Relaxed crystal structures

Ca3Lu2Ge3 (P63/mcm), relaxed in r2SCAN:
{"group": "P6_3/mcm", "cell": {"a": 8.475, "c": 6.603}, "sites": [["Lu", "4d", "1/3", "2/3", 0], ["Ca", "6g", 0.264, 0, 0.25], ["Ge", "6g", 0.6107, 0, 0.25]]}

LiCaLa3Ge3 (P-31m), relaxed in r2SCAN:
{"group": "P-31m", "cell": {"a": 9.05, "c": 6.437}, "sites": [["Li", "2c", "1/3", "2/3", 0], ["Ca", "2d", "1/3", "2/3", 0.5], ["La", "6k", 0.3022, 0, 0.2394], ["Ge", "6k", 0.6411, 0, 0.2568]]}

La3LuGe3 (R3c), relaxed in r2SCAN:
{"group": "R3c", "cell": {"a": 13.118, "c": 7.828}, "sites": [["Lu", "6a", 0, 0, 0.145], ["La", "18b", 0.8782, 0.2547, 0.6393], ["Ge", "18b", 0.8412, 0.0381, 0.432]]}

NaLaZn2Ge2 (P-3m1), relaxed in r2SCAN:
{"group": "P-3m1", "cell": {"a": 4.329, "c": 7.941}, "sites": [["La", "1a", 0, 0, 0], ["Na", "1b", 0, 0, 0.5], ["Zn", "2d", "1/3", "2/3", 0.2771], ["Ge", "2d", "1/3", "2/3", 0.7548]]}

LuZnAlGe2 (P3m1), relaxed in r2SCAN:
{"group": "P3m1", "cell": {"a": 4.123, "c": 6.711}, "sites": [["Lu", "1a", 0, 0, 0], ["Ge", "1b", "1/3", "2/3", 0.2543], ["Al", "1c", "2/3", "1/3", 0.3831], ["Zn", "1b", "1/3", "2/3", 0.6524], ["Ge", "1c", "2/3", "1/3", 0.7616]]}

LiSr2AlGe2 (P-6m2), relaxed in r2SCAN:
{"group": "P-6m2", "cell": {"a": 4.423, "c": 9.015}, "sites": [["Sr", "2g", 0, 0, 0.2246], ["Li", "1c", "1/3", "2/3", 0], ["Ge", "1e", "2/3", "1/3", 0], ["Al", "1f", "2/3", "1/3", 0.5], ["Ge", "1d", "1/3", "2/3", 0.5]]}

LuZnAlGe2 (P-3m1), relaxed in r2SCAN:
{"group": "P-3m1", "cell": {"a": 4.143, "c": 13.293}, "sites": [["Lu", "2c", 0, 0, 0.2394], ["Zn", "2d", "2/3", "1/3", 0.0702], ["Ge", "2d", "1/3", "2/3", 0.1254], ["Ge", "2d", "2/3", "1/3", 0.3736], ["Al", "2d", "1/3", "2/3", 0.431]]}

LiCa2AlGe2 (P3m1), relaxed in r2SCAN:
{"group": "P3m1", "cell": {"a": 4.475, "c": 7.41}, "sites": [["Ca", "1a", 0, 0, 0.223], ["Ca", "1a", 0, 0, 0.7651], ["Li", "1b", "1/3", "2/3", 0.0092], ["Ge", "1c", "2/3", "1/3", -0.047], ["Al", "1c", "2/3", "1/3", 0.5599], ["Ge", "1b", "1/3", "2/3", 0.4538]]}

LiLaGe (P63/mmc), relaxed in r2SCAN:
{"group": "P6_3/mmc", "cell": {"a": 4.55, "c": 7.901}, "sites": [["La", "2a", 0, 0, 0], ["Li", "2c", "1/3", "2/3", 0.25], ["Ge", "2d", "1/3", "2/3", 0.75]]}

Li3La3Zn2Ge4 (P-3m1), relaxed in r2SCAN:
{"group": "P-3m1", "cell": {"a": 4.375, "c": 15.585}, "sites": [["Li", "1a", 0, 0, 0], ["Li", "2d", "2/3", "1/3", 0.0632], ["Ge", "2d", "1/3", "2/3", 0.1115], ["La", "2c", 0, 0, 0.218], ["Zn", "2d", "1/3", "2/3", 0.3563], ["Ge", "2d", "2/3", "1/3", 0.3698], ["La", "1b", 0, 0, 0.5]]}
